Relaxed structures from a DFT study of these cases:
- solid C8H24N4O4Si (SMILES CN(C)O[Si](ON(C)C)(ON(C)C)ON(C)C); molecular crystal, 4 formula units per primitive cell
- gaseous C8H24N4O4Si (SMILES CN(C)O[Si](ON(C)C)(ON(C)C)ON(C)C); 4 formula units per primitive cell

They can include metastable forms, forms that only their symmetry keeps from distorting, and reference structures, such as a clean host or a free molecule. Many lattices were held, and may come from another functional.

The crystal (C8H24N4O4Si), relaxed in rev-vdW-DF2 with the lattice free:
{"group": "P2_1/c", "cell": {"a": 7.946, "b": 19.067, "c": 10.731, "beta": 116.82}, "sites": [["C", "4e", 0.051, 0.2006, 0.6118], ["C", "4e", 0.0801, 0.2054, 0.9739], ["C", "4e", 0.0946, 0.5295, 0.8466], ["C", "4e", 0.2641, 0.0788, 0.4291], ["C", "4e", 0.2763, 0.0301, 0.0516], ["C", "4e", 0.3631, 0.7248, 0.7842], ["C", "4e", 0.3971, 0.6694, 0.1745], ["C", "4e", 0.4948, 0.0613, 0.8417], ["H", "4e", 0.017, 0.164, 0.5243], ["H", "4e", 0.0209, 0.6835, 0.8268], ["H", "4e", 0.0229, 0.1539, 0.9287], ["H", "4e", 0.0277, 0.0536, 0.7401], ["H", "4e", 0.0517, 0.2432, 0.8893], ["H", "4e", 0.0782, 0.5335, 0.9437], ["H", "4e", 0.1473, 0.0437, 0.9573], ["H", "4e", 0.2055, 0.2005, 0.6804], ["H", "4e", 0.2226, 0.5581, 0.8606], ["H", "4e", 0.2341, 0.2009, 0.0402], ["H", "4e", 0.2424, 0.0297, 0.1411], ["H", "4e", 0.2457, 0.0751, 0.5253], ["H", "4e", 0.2684, 0.1341, 0.4017], ["H", "4e", 0.2873, 0.7015, 0.8381], ["H", "4e", 0.3318, 0.6943, 0.6892], ["H", "4e", 0.3428, 0.6157, 0.1455], ["H", "4e", 0.3689, 0.6996, 0.0795], ["H", "4e", 0.3809, 0.0226, 0.8159], ["H", "4e", 0.3866, 0.0693, 0.069], ["H", "4e", 0.3987, 0.0538, 0.4478], ["H", "4e", 0.447, 0.1128, 0.8598], ["H", "4e", 0.4489, 0.1677, 0.2571], ["H", "4e", 0.4678, 0.5652, 0.7461], ["H", "4e", 0.4834, 0.2234, 0.6449], ["N", "4e", 0.0184, 0.7306, 0.4482], ["N", "4e", 0.1143, 0.0428, 0.3112], ["N", "4e", 0.2944, 0.7042, 0.2407], ["N", "4e", 0.3459, 0.5375, 0.5307], ["O", "4e", 0.0358, 0.1829, 0.1737], ["O", "4e", 0.0645, 0.5777, 0.2124], ["O", "4e", 0.1906, 0.5882, 0.5043], ["O", "4e", 0.3404, 0.6648, 0.3718], ["Si", "4e", 0.1409, 0.6283, 0.3544]]}

A free molecule (8 C, 24 H, 4 N, 4 O and 1 Si atoms), relaxed in rev-vdW-DF2:
41
pbc="F F F"
H 2.425 -2.262 -3.033
H 2.626 -2.908 -1.362
H 0.986 -2.755 -2.083
H 3.642 -0.214 -2.319
H 3.001 0.705 -0.925
H 3.792 -0.893 -0.655
H -2.102 -2.549 -3.047
H -2.377 -0.786 -3.308
H -0.704 -1.438 -3.215
H -3.466 -2.392 -0.975
H -2.967 -1.217 0.279
H -3.69 -0.626 -1.265
H 1.182 -1.454 3.896
H -0.345 -2.184 3.273
H 1.109 -2.057 2.213
H -0.054 0.632 4.449
H -1.558 -0.153 3.842
H -1.008 1.41 3.146
H -0.27 4.179 1.631
H 0.726 2.782 2.153
H 1.31 3.848 0.828
H -1.358 4.06 -0.602
H -1.143 2.568 -1.567
H 0.242 3.703 -1.353
O 1.251 -1.069 -0.202
O -1.178 -0.014 -1.166
O -0.749 -0.43 1.415
O 0.676 1.513 -0.047
N 1.85 -0.927 -1.548
N -1.695 -1.385 -1.374
N 0.155 -0.229 2.569
N -0.311 2.541 0.353
C 1.982 -2.296 -2.027
C 3.15 -0.3 -1.338
C -1.724 -1.54 -2.822
C -3.036 -1.394 -0.802
C 0.538 -1.566 3.011
C -0.672 0.45 3.557
C 0.414 3.387 1.292
C -0.652 3.259 -0.87
Si 0 0 0

A free molecule (8 C, 24 H, 4 N, 4 O and 1 Si atoms), relaxed in rev-vdW-DF2:
41
pbc="F F F"
H 0.935 2.987 -1.373
H 2.606 2.811 -1.991
H 1.209 2.597 -3.111
H 3.402 0.536 -2.584
H 2.278 -0.839 -2.341
H 1.989 0.325 -3.683
H -2.048 -2.766 -3.108
H -3.334 -1.672 -2.475
H -1.827 -0.993 -3.194
H -1.886 -3.859 -0.892
H -1.545 -2.833 0.532
H -3.168 -2.764 -0.253
H 3.444 -0.368 1.911
H 2.962 -1.783 0.903
H 3.013 -0.124 0.19
H 1.641 -0.876 3.507
H 1.16 -2.295 2.506
H -0.035 -0.995 2.883
H -0.479 3.196 2.401
H -0.731 1.966 3.694
H 0.671 1.816 2.581
H -2.989 1.529 2.769
H -3.124 1.051 1.049
H -2.693 2.749 1.475
O 0.183 0.57 -1.877
O -1.878 -0.56 -0.653
O 0.581 -0.967 0.396
O -0.661 1.556 0.425
N 1.579 1.027 -1.71
N -1.554 -1.853 -1.311
N 1.412 -0.431 1.489
N -1.177 1.275 1.785
C 1.574 2.437 -2.077
C 2.35 0.215 -2.641
C -2.24 -1.813 -2.594
C -2.079 -2.881 -0.426
C 2.788 -0.704 1.093
C 1.019 -1.205 2.66
C -0.379 2.123 2.662
C -2.577 1.684 1.76
Si -0.392 0.132 -0.379
